Relaxed surfaces of AlCo5Si2 (Pbam)

Miller indices refer to the conventional cell with roughly a = 5.0 Å, b = 9.4 Å, c = 3.7 Å. A slab's termination, or an adsorbate's site, needn't be the most stable one. Unless it was free, the lattice is the bulk crystal's, which may come from another functional.

A (201) slab (12 Al, 60 Co and 24 Si atoms, net moment 1.6 μB), relaxed in r2SCAN:
96
Lattice="8.9468 0 0 0 9.4375 0 0 0 24.9925" pbc="T T F"
Si 3.065 1.247 7.127
Co 0.851 2.3 7.069
Co 5.329 2.411 7.073
Si 7.535 3.458 7.132
Al 5.058 4.816 7.208
Al 0.588 9.331 7.205
Co 7.433 1.067 7.265
Co 2.957 3.637 7.267
Co 5.096 0.08 7.487
Co 0.622 4.63 7.484
Co 7.18 5.816 7.671
Si 2.616 5.986 7.702
Si 7.082 8.154 7.701
Co 2.706 8.327 7.674
Co 0.393 7.003 7.881
Co 4.86 7.14 7.881
Co 4.084 2.308 9.04
Co 8.558 2.408 9.046
Co 1.704 1.056 9.134
Co 6.178 3.658 9.147
Si 6.252 1.247 9.219
Si 1.775 3.474 9.224
Co 3.842 4.739 9.438
Al 8.261 4.725 9.449
Al 3.786 9.428 9.45
Co 8.312 9.41 9.431
Si 5.869 5.972 9.714
Si 1.396 8.189 9.719
Co 1.405 5.804 9.761
Co 5.875 8.356 9.765
Co 3.544 7.1 9.889
Co 8.015 7.052 9.877
Co 2.811 2.41 11.042
Si 0.506 1.292 11.143
Co 7.284 2.321 11.051
Co 4.945 1.041 11.223
Si 4.972 3.439 11.153
Co 0.47 3.691 11.229
Co 2.524 0.017 11.472
Al 2.566 4.733 11.493
Co 6.999 4.722 11.473
Al 7.035 9.436 11.486
Co 4.643 5.8 11.732
Co 0.161 8.368 11.724
Si 0.101 6 11.818
Si 4.568 8.169 11.815
Co 2.285 7.051 11.931
Co 6.764 7.12 11.924
Co 1.516 2.332 13.061
Co 5.984 2.401 13.069
Si 3.699 1.281 13.174
Si 8.18 3.45 13.177
Co 8.104 1.081 13.26
Co 3.639 3.65 13.269
Al 1.234 0.014 13.5
Co 5.748 0.003 13.519
Co 1.277 4.735 13.521
Al 5.712 4.717 13.506
Co 7.802 5.76 13.769
Si 3.295 6.011 13.85
Si 7.775 8.158 13.84
Co 3.33 8.41 13.764
Co 5.464 7.04 13.942
Co 0.989 7.129 13.95
Co 4.733 2.333 15.115
Co 0.257 2.381 15.103
Co 2.396 1.085 15.231
Co 6.872 3.637 15.227
Si 6.879 1.253 15.278
Si 2.404 3.471 15.273
Al 4.487 0.006 15.544
Al 0.014 4.709 15.543
Co 8.906 0.02 15.555
Co 4.435 4.691 15.561
Si 6.495 5.966 15.773
Si 2.026 8.192 15.769
Co 6.57 8.377 15.846
Co 2.097 5.774 15.859
Co 4.189 7.126 15.946
Co 8.663 7.027 15.952
Co 3.407 2.285 17.112
Co 7.888 2.422 17.111
Co 5.567 1.097 17.322
Si 1.184 1.267 17.291
Si 5.665 3.435 17.291
Co 1.094 3.608 17.318
Co 7.651 4.798 17.505
Co 3.179 9.349 17.508
Co 5.315 5.786 17.728
Co 0.844 8.356 17.726
Al 7.689 0.097 17.785
Al 3.213 4.612 17.787
Si 0.735 5.966 17.865
Co 2.95 7.019 17.924
Co 7.418 7.13 17.92
Si 5.212 8.177 17.861

A (001) slab (8 Al, 40 Co and 16 Si atoms, net moment 7.7 μB), relaxed in r2SCAN with the first 32 atoms held:
64
Lattice="4.788 0 0 0 9.4375 0 0 0 27.2462" pbc="T T F"
Al 0 0 10.789
Co 2.394 0 10.789
Co 0.51 2.309 10.789
Co 2.904 2.41 10.789
Co 0 4.719 10.789
Al 2.394 4.719 10.789
Co 1.885 7.027 10.789
Co 4.279 7.129 10.789
Co 3.892 1.055 12.678
Si 1.574 1.289 12.678
Si 3.968 3.43 12.678
Co 1.498 3.664 12.678
Co 3.29 5.774 12.678
Si 0.82 6.008 12.678
Si 3.214 8.148 12.678
Co 0.896 8.383 12.678
Al 0 0 14.568
Co 2.394 0 14.568
Co 0.51 2.309 14.568
Co 2.904 2.41 14.568
Co 0 4.719 14.568
Al 2.394 4.719 14.568
Co 1.885 7.027 14.568
Co 4.279 7.129 14.568
Co 3.892 1.055 16.457
Si 1.574 1.289 16.457
Si 3.968 3.43 16.457
Co 1.498 3.664 16.457
Co 3.29 5.774 16.457
Si 0.82 6.008 16.457
Si 3.214 8.148 16.457
Co 0.896 8.383 16.457
Al 0 0 6.739
Al 2.394 4.719 6.739
Co 3.123 2.338 7.039
Co 0.729 2.38 7.039
Co 1.665 7.099 7.039
Co 4.059 7.057 7.039
Co 2.394 0 7.116
Co 0 4.719 7.116
Co 3.967 1.078 8.872
Si 1.606 1.229 8.917
Si 4 3.489 8.917
Co 1.573 3.64 8.872
Co 3.215 5.797 8.872
Si 0.788 5.948 8.917
Si 3.182 8.208 8.917
Co 0.821 8.359 8.872
Co 2.394 0 18.32
Co 0 4.719 18.32
Al 0 0 18.386
Co 0.62 2.299 18.368
Co 3.014 2.42 18.368
Al 2.394 4.719 18.386
Co 1.774 7.018 18.368
Co 4.168 7.138 18.368
Si 1.6 1.066 20.24
Si 3.994 3.653 20.24
Si 0.794 5.785 20.24
Si 3.188 8.371 20.24
Co 3.976 1.214 20.32
Co 1.582 3.504 20.32
Co 3.206 5.933 20.32
Co 0.812 8.223 20.32
